Relaxed structures from a DFT study of interstitial Co at the 30° Shockley partial in Si (Fd-3m)

They can include metastable forms and reference structures, such as a clean host or a free molecule. Learned potentials proposed many of the starting structures, and made any amorphous part.

The defect in the dipole's cell (CoSi576, charge +1, net moment 2 μB), relaxed in r2SCAN:
577
Lattice="20.5541 -18.8822 0.9265 19.5229 18.8822 -0.7957 0 0 15.3992" pbc="T T T"
Si 12 9.02 -0.333
Si 27.568 9.824 -0.266
Si 16.501 5.888 -0.152
Si 25.383 6.67 -0.177
Si 25.363 9.019 -0.186
Si 14.235 9.809 -0.202
Si 14.256 12.178 -0.19
Si 16.55 3.532 -0.086
Si 23.226 3.53 -0.073
Si 23.173 5.882 -0.126
Si 18.726 6.666 -0.124
Si 18.709 9.023 -0.14
Si 20.932 9.805 -0.135
Si 20.94 12.161 -0.106
Si 23.16 12.948 -0.133
Si 16.502 12.951 -0.115
Si 16.568 15.309 -0.054
Si 23.195 15.304 -0.067
Si 21.018 2.741 -0.048
Si 18.809 16.109 -0.019
Si 12.379 -0.412 0.139
Si 18.913 -0.398 0.08
Si 14.551 0.388 0.066
Si 21.117 0.387 0.06
Si 25.754 -2.743 0.249
Si 12.422 -2.779 0.265
Si 28.077 -6.657 0.409
Si 10.289 -6.036 0.434
Si 10.284 -3.728 0.435
Si 30.308 -3.422 0.409
Si 30.316 -5.833 0.495
Si 8.049 -6.727 0.554
Si 5.878 -2.774 0.67
Si 32.591 -2.698 0.804
Si 5.952 -0.393 0.848
Si 3.788 0.409 0.94
Si 39.556 -0.406 1.066
Si 37.367 0.402 1.115
Si 4.064 2.763 1.162
Si 6.333 3.527 1.242
Si 32.822 -0.367 1.3
Si 6.374 5.892 1.318
Si 33.118 3.611 1.435
Si 33.135 5.95 1.48
Si 8.624 6.64 1.517
Si 28.701 6.718 1.608
Si 28.689 9.056 1.63
Si 10.876 9.787 1.575
Si 9.185 -0.626 1.715
Si 10.949 2.693 1.679
Si 30.909 2.881 1.652
Si 13.138 5.877 1.678
Si 26.506 5.897 1.736
Si 15.36 9.03 1.736
Si 24.255 9.798 1.749
Si 13.173 3.514 1.76
Si 26.547 3.543 1.786
Si 19.843 5.88 1.809
Si 15.368 6.667 1.757
Si 22.06 6.663 1.799
Si 22.039 9.016 1.786
Si 17.592 9.808 1.782
Si 24.255 12.147 1.774
Si 17.609 12.167 1.812
Si 19.838 12.953 1.828
Si 28.84 -0.369 1.94
Si 24.476 0.392 1.937
Si 17.679 2.744 1.861
Si 24.349 2.746 1.851
Si 19.896 3.526 1.866
Si 19.89 15.309 1.899
Si 22.115 16.107 1.882
Si 15.596 -0.4 2.04
Si 22.271 -0.4 1.975
Si 11.246 0.366 2.035
Si 17.8 0.392 2.002
Si 17.967 -16.111 2.095
Si 20.193 -15.318 2.078
Si 20.24 -12.961 2.15
Si 20.175 -3.535 2.112
Si 15.724 -2.754 2.127
Si 22.392 -2.752 2.117
Si 15.823 -12.156 2.204
Si 22.47 -12.179 2.167
Si 15.822 -9.807 2.229
Si 22.484 -9.82 2.196
Si 18.038 -9.025 2.192
Si 24.717 -9.042 2.243
Si 18.014 -6.673 2.179
Si 24.697 -6.681 2.221
Si 13.57 -5.906 2.242
Si 20.231 -5.889 2.169
Si 13.526 -3.553 2.191
Si 26.895 -3.535 2.215
Si 11.388 -9.065 2.348
Si 26.926 -5.892 2.3
Si 9.17 -2.885 2.327
Si 29.117 -2.699 2.301
Si 30.894 0.623 2.274
Si 29.187 -9.86 2.4
Si 11.375 -6.727 2.37
Si 31.447 -6.72 2.469
Si 6.943 -5.957 2.499
Co 31.479 -4.325 2.46
Si 6.961 -3.619 2.545
Si 33.707 -5.904 2.662
Si 7.256 0.364 2.696
Si 33.78 -3.518 2.753
Si 36.052 -2.756 2.81
Si 2.718 -0.407 2.858
Si 0.529 0.401 2.911
Si 36.301 -0.404 3.039
Si 34.134 0.391 3.138
Si 7.477 2.705 3.151
Si 34.204 2.772 3.311
Si 32.029 6.718 3.424
Si 9.747 3.43 3.535
Si 29.792 3.72 3.544
Si 9.752 5.822 3.477
Si 29.788 6.028 3.543
Si 12 9.022 3.542
Si 11.989 6.641 3.577
Si 14.233 9.817 3.647
Si 27.583 9.81 3.584
Si 14.317 2.735 3.727
Si 27.654 2.77 3.711
Si 16.495 5.884 3.699
Si 23.183 5.882 3.721
Si 18.721 6.664 3.726
Si 25.393 6.673 3.67
Si 18.708 9.022 3.71
Si 25.369 9.023 3.663
Si 20.932 9.806 3.714
Si 14.252 12.189 3.688
Si 20.946 12.163 3.741
Si 23.168 12.95 3.715
Si 16.497 12.955 3.738
Si 27.693 0.401 3.836
Si 21.026 2.742 3.8
Si 16.543 3.526 3.765
Si 23.234 3.528 3.774
Si 16.553 15.313 3.823
Si 23.216 15.307 3.778
Si 18.793 16.11 3.837
Si 18.955 -0.395 3.918
Si 25.521 -0.397 3.911
Si 14.438 0.385 3.947
Si 21.159 0.389 3.898
Si 21.277 -16.114 3.996
Si 16.888 -15.31 4.045
Si 23.52 -15.321 4.021
Si 19.055 -2.749 4.026
Si 12.225 -0.429 4.046
Si 16.919 -12.954 4.111
Si 23.575 -12.962 4.095
Si 19.139 -12.171 4.084
Si 19.145 -9.814 4.113
Si 21.369 -9.033 4.118
Si 21.347 -6.677 4.103
Si 16.902 -5.891 4.105
Si 23.572 -5.897 4.132
Si 16.847 -3.539 4.051
Si 23.521 -3.542 4.063
Si 12.415 -2.775 4.122
Si 25.741 -2.743 4.102
Si 25.818 -12.188 4.161
Si 12.509 -9.833 4.244
Si 25.841 -9.82 4.182
Si 14.714 -9.028 4.164
Si 14.692 -6.679 4.155
Si 28.08 -6.66 4.243
Si 28.083 -9.041 4.3
Si 10.245 -5.916 4.292
Si 10.224 -3.555 4.299
Si 30.323 -3.428 4.336
Si 8.046 -6.726 4.406
Si 30.325 -5.852 4.363
Si 5.919 -2.793 4.512
Si 6.132 -0.431 4.635
Si 32.638 -2.723 4.684
Si 3.925 0.391 4.744
Si 30.934 0.622 4.725
Si 32.985 -0.387 5.031
Si 39.497 -0.405 4.957
Si 37.306 0.401 5.028
Si 4.084 2.755 5.002
Si 6.347 3.518 5.076
Si 6.385 5.887 5.16
Si 33.135 3.616 5.257
Si 33.141 5.953 5.325
Si 30.933 2.874 5.376
Si 8.63 6.644 5.363
Si 10.873 9.84 5.43
Si 10.921 2.679 5.544
Si 13.128 5.867 5.534
Si 28.697 6.722 5.507
Si 28.688 9.059 5.505
Si 13.158 3.499 5.615
Si 26.541 3.546 5.637
Si 26.501 5.899 5.592
Si 15.361 6.661 5.606
Si 22.062 6.663 5.645
Si 15.357 9.026 5.584
Si 22.038 9.015 5.634
Si 17.591 9.804 5.631
Si 24.254 9.796 5.598
Si 24.25 12.144 5.628
Si 28.984 -0.345 5.692
Si 17.684 2.745 5.707
Si 24.344 2.746 5.709
Si 19.899 3.527 5.713
Si 19.845 5.881 5.656
Si 17.612 12.163 5.659
Si 19.842 12.952 5.673
Si 19.896 15.309 5.743
Si 22.124 16.107 5.722
Si 15.631 -0.4 5.845
Si 17.827 0.393 5.823
Si 24.441 0.392 5.833
Si 20.186 -15.317 5.936
Si 22.245 -0.401 5.854
Si 17.957 -16.112 5.957
Si 20.236 -12.959 6.003
Si 15.828 -12.153 6.05
Si 22.466 -12.173 6.02
Si 22.486 -9.814 6.047
Si 18.039 -9.024 6.043
Si 18.012 -6.672 6.033
Si 20.229 -5.89 6.022
Si 13.533 -3.556 6.04
Si 20.173 -3.536 5.964
Si 15.729 -2.754 5.968
Si 22.389 -2.753 5.97
Si 11.088 0.347 5.986
Si 15.823 -9.804 6.079
Si 24.72 -9.035 6.095
Si 24.713 -6.672 6.07
Si 13.576 -5.908 6.084
Si 26.949 -5.88 6.148
Si 26.901 -3.514 6.063
Si 11.388 -9.068 6.173
Si 11.379 -6.731 6.171
Si 29.127 -2.671 6.173
Si 29.2 -9.854 6.252
Si 31.46 -6.658 6.325
Si 9.143 -2.875 6.305
Si 6.936 -5.96 6.353
Si 6.943 -3.623 6.424
Si 33.699 -5.898 6.533
Si 33.743 -3.536 6.618
Si 7.091 0.393 6.65
Si 36 -2.76 6.68
Si 2.78 -0.406 6.656
Si 0.588 0.399 6.722
Si 36.156 -0.397 6.936
Si 9.141 -0.622 6.96
Si 7.448 2.723 7.021
Si 33.95 0.423 7.051
Si 34.16 2.786 7.168
Si 9.745 5.829 7.33
Si 32.031 6.718 7.273
Si 9.732 3.441 7.391
Si 29.85 3.549 7.382
Si 29.832 5.909 7.387
Si 11.983 6.648 7.427
Si 11.994 9.028 7.382
Si 27.567 9.824 7.434
Si 16.5 5.889 7.546
Si 25.383 6.67 7.522
Si 25.363 9.019 7.513
Si 14.234 9.807 7.498
Si 14.266 12.173 7.527
Si 27.844 0.423 7.635
Si 14.331 2.736 7.573
Si 27.66 2.769 7.556
Si 16.55 3.533 7.612
Si 23.225 3.53 7.626
Si 23.173 5.882 7.573
Si 18.726 6.667 7.575
Si 18.708 9.023 7.56
Si 20.932 9.805 7.564
Si 20.94 12.162 7.593
Si 23.159 12.948 7.567
Si 16.505 12.953 7.585
Si 23.193 15.304 7.633
Si 25.633 -0.394 7.731
Si 21.018 2.741 7.651
Si 16.564 15.311 7.66
Si 18.805 16.108 7.683
Si 21.291 -16.115 7.84
Si 12.379 -0.411 7.839
Si 18.913 -0.397 7.78
Si 14.55 0.389 7.766
Si 21.117 0.387 7.759
Si 16.864 -15.315 7.901
Si 23.531 -15.324 7.861
Si 23.581 -12.964 7.939
Si 19.132 -12.173 7.937
Si 16.839 -3.537 7.903
Si 23.527 -3.536 7.913
Si 19.047 -2.75 7.877
Si 16.91 -12.957 7.963
Si 25.824 -12.195 8.005
Si 19.145 -9.816 7.964
Si 25.844 -9.826 8.03
Si 14.708 -9.032 8.015
Si 21.37 -9.032 7.969
Si 14.682 -6.682 8.008
Si 21.354 -6.675 7.951
Si 16.893 -5.891 7.956
Si 23.581 -5.893 7.98
Si 12.422 -2.779 7.964
Si 25.751 -2.743 7.955
Si 12.494 -9.818 8.094
Si 28.082 -9.043 8.148
Si 28.087 -6.662 8.103
Si 10.288 -6.036 8.134
Si 10.284 -3.728 8.135
Si 30.321 -5.837 8.204
Si 30.334 -3.447 8.153
Si 8.048 -6.727 8.254
Si 5.877 -2.774 8.369
Si 32.601 -2.71 8.533
Si 5.952 -0.393 8.548
Si 3.788 0.409 8.64
Si 39.553 -0.407 8.767
Si 37.364 0.4 8.822
Si 4.064 2.763 8.862
Si 6.333 3.529 8.942
Si 32.821 -0.371 8.986
Si 6.376 5.893 9.018
Si 33.116 3.61 9.135
Si 33.135 5.949 9.18
Si 8.625 6.646 9.216
Si 28.701 6.719 9.308
Si 28.689 9.056 9.33
Si 10.874 9.839 9.277
Si 9.185 -0.626 9.415
Si 10.949 2.693 9.379
Si 30.907 2.878 9.352
Si 13.136 5.88 9.379
Si 26.505 5.898 9.435
Si 15.36 9.027 9.435
Si 24.255 9.797 9.448
Si 13.172 3.516 9.46
Si 26.546 3.545 9.486
Si 19.843 5.88 9.509
Si 15.368 6.666 9.457
Si 22.06 6.663 9.499
Si 22.039 9.016 9.486
Si 17.591 9.808 9.482
Si 24.254 12.146 9.474
Si 17.611 12.167 9.512
Si 19.839 12.953 9.528
Si 28.831 -0.374 9.642
Si 24.475 0.393 9.637
Si 17.679 2.745 9.561
Si 24.348 2.746 9.55
Si 19.897 3.526 9.566
Si 19.888 15.31 9.6
Si 22.114 16.106 9.582
Si 15.596 -0.4 9.74
Si 22.27 -0.4 9.675
Si 11.245 0.367 9.735
Si 17.801 0.392 9.702
Si 17.966 -16.114 9.796
Si 20.192 -15.318 9.778
Si 20.24 -12.961 9.85
Si 20.175 -3.535 9.811
Si 15.725 -2.754 9.826
Si 22.391 -2.752 9.816
Si 15.823 -12.156 9.904
Si 22.47 -12.178 9.866
Si 15.822 -9.807 9.929
Si 22.485 -9.819 9.896
Si 18.038 -9.025 9.891
Si 24.718 -9.041 9.943
Si 18.015 -6.673 9.878
Si 24.707 -6.679 9.921
Si 13.57 -5.905 9.941
Si 20.233 -5.889 9.868
Si 13.527 -3.553 9.89
Si 26.899 -3.527 9.917
Si 11.388 -9.065 10.048
Si 26.938 -5.89 9.999
Si 9.169 -2.885 10.026
Si 29.12 -2.7 9.999
Si 30.89 0.618 9.962
Si 29.2 -9.853 10.101
Si 11.375 -6.727 10.07
Si 31.453 -6.662 10.163
Si 6.942 -5.958 10.198
Si 6.961 -3.619 10.244
Si 33.7 -5.904 10.361
Si 33.749 -3.54 10.438
Si 7.256 0.364 10.396
Si 36.016 -2.771 10.516
Si 2.717 -0.407 10.558
Si 0.527 0.399 10.611
Si 36.291 -0.417 10.739
Si 34.128 0.384 10.834
Si 7.477 2.705 10.85
Si 34.201 2.766 11.01
Si 32.029 6.716 11.125
Si 9.747 3.432 11.235
Si 29.792 3.719 11.243
Si 9.752 5.824 11.175
Si 29.788 6.027 11.244
Si 11.993 9.03 11.23
Si 11.987 6.648 11.277
Si 14.232 9.811 11.348
Si 27.582 9.809 11.284
Si 14.317 2.735 11.425
Si 27.653 2.774 11.411
Si 16.495 5.884 11.398
Si 23.183 5.882 11.421
Si 18.721 6.664 11.426
Si 25.393 6.673 11.37
Si 18.708 9.021 11.409
Si 25.369 9.023 11.363
Si 20.932 9.806 11.414
Si 14.259 12.179 11.368
Si 20.946 12.163 11.442
Si 23.168 12.949 11.415
Si 16.499 12.954 11.439
Si 27.691 0.408 11.533
Si 21.026 2.742 11.5
Si 16.543 3.526 11.465
Si 23.234 3.528 11.474
Si 16.55 15.313 11.515
Si 23.216 15.307 11.478
Si 18.79 16.107 11.539
Si 18.955 -0.395 11.618
Si 25.521 -0.396 11.611
Si 14.438 0.385 11.647
Si 21.159 0.389 11.598
Si 21.276 -16.115 11.696
Si 16.884 -15.313 11.745
Si 23.519 -15.322 11.72
Si 19.055 -2.749 11.726
Si 12.225 -0.429 11.745
Si 16.918 -12.957 11.811
Si 23.575 -12.963 11.794
Si 19.138 -12.171 11.784
Si 19.145 -9.815 11.813
Si 21.368 -9.033 11.817
Si 21.349 -6.677 11.802
Si 16.903 -5.891 11.804
Si 23.575 -5.898 11.83
Si 16.848 -3.539 11.751
Si 23.519 -3.542 11.763
Si 12.415 -2.775 11.821
Si 25.736 -2.743 11.798
Si 25.817 -12.189 11.859
Si 12.51 -9.834 11.944
Si 25.842 -9.822 11.881
Si 14.714 -9.028 11.863
Si 14.693 -6.679 11.854
Si 28.082 -9.042 11.997
Si 28.091 -6.662 11.95
Si 10.245 -5.916 11.991
Si 30.328 -5.841 12.048
Si 10.225 -3.555 11.998
Si 30.349 -3.454 11.978
Si 8.046 -6.726 12.106
Si 5.919 -2.793 12.211
Si 6.132 -0.431 12.334
Si 32.63 -2.731 12.358
Si 3.925 0.391 12.443
Si 30.936 0.615 12.416
Si 32.984 -0.403 12.73
Si 39.494 -0.407 12.657
Si 37.301 0.398 12.722
Si 4.084 2.755 12.701
Si 6.347 3.518 12.775
Si 6.385 5.887 12.858
Si 33.134 3.611 12.956
Si 33.141 5.95 13.025
Si 30.933 2.866 13.073
Si 8.63 6.645 13.061
Si 10.872 9.843 13.126
Si 10.922 2.679 13.243
Si 13.128 5.866 13.229
Si 28.697 6.722 13.206
Si 28.688 9.058 13.204
Si 13.158 3.498 13.314
Si 26.542 3.546 13.338
Si 26.501 5.899 13.294
Si 15.361 6.66 13.308
Si 22.062 6.663 13.345
Si 15.358 9.024 13.282
Si 22.038 9.015 13.334
Si 17.591 9.803 13.331
Si 24.254 9.796 13.298
Si 24.25 12.144 13.328
Si 28.983 -0.345 13.385
Si 17.684 2.745 13.407
Si 24.344 2.746 13.409
Si 19.9 3.527 13.413
Si 19.846 5.881 13.356
Si 17.611 12.162 13.358
Si 19.841 12.951 13.375
Si 19.898 15.308 13.44
Si 22.125 16.107 13.422
Si 15.631 -0.401 13.544
Si 17.827 0.393 13.523
Si 24.442 0.392 13.532
Si 20.184 -15.318 13.635
Si 22.246 -0.401 13.555
Si 17.955 -16.115 13.655
Si 20.235 -12.96 13.703
Si 15.827 -12.154 13.749
Si 22.466 -12.174 13.719
Si 22.485 -9.815 13.746
Si 18.038 -9.025 13.743
Si 18.012 -6.672 13.732
Si 20.229 -5.89 13.72
Si 13.533 -3.556 13.739
Si 20.173 -3.536 13.664
Si 15.73 -2.754 13.668
Si 22.389 -2.753 13.67
Si 11.089 0.347 13.685
Si 15.823 -9.805 13.779
Si 24.719 -9.035 13.793
Si 24.712 -6.673 13.771
Si 13.576 -5.908 13.784
Si 26.947 -5.88 13.843
Si 26.901 -3.514 13.757
Si 29.127 -2.679 13.796
Si 29.2 -9.854 13.947
Si 11.389 -9.068 13.873
Si 11.379 -6.732 13.871
Si 31.455 -6.654 14.013
Si 9.143 -2.875 14.004
Si 6.937 -5.96 14.053
Si 6.943 -3.623 14.123
Si 33.696 -5.902 14.211
Si 33.737 -3.54 14.295
Si 7.091 0.392 14.349
Si 35.996 -2.762 14.373
Si 2.78 -0.406 14.355
Si 0.589 0.4 14.419
Si 36.156 -0.4 14.634
Si 9.141 -0.623 14.659
Si 33.946 0.413 14.746
Si 7.448 2.722 14.72
Si 34.158 2.78 14.869
Si 9.744 5.827 15.028
Si 32.031 6.717 14.972
Si 9.732 3.439 15.091
Si 29.852 3.546 15.079
Si 29.832 5.907 15.086
Si 11.984 6.64 15.125
Si 27.849 0.419 15.329
Si 14.331 2.735 15.272
Si 27.662 2.766 15.256
Si 25.635 -0.394 15.431
Si 21.291 -16.114 15.538
Si 16.861 -15.318 15.599
Si 23.532 -15.323 15.56
Si 23.581 -12.963 15.638
Si 19.131 -12.174 15.636
Si 16.839 -3.537 15.603
Si 23.528 -3.536 15.613
Si 19.047 -2.75 15.577
Si 16.908 -12.959 15.662
Si 25.825 -12.193 15.703
Si 19.144 -9.817 15.663
Si 25.843 -9.823 15.728
Si 14.708 -9.032 15.714
Si 21.368 -9.033 15.668
Si 14.682 -6.683 15.707
Si 21.351 -6.675 15.651
Si 16.892 -5.891 15.656
Si 23.577 -5.893 15.677
Si 12.494 -9.819 15.794
Si 28.083 -9.04 15.843
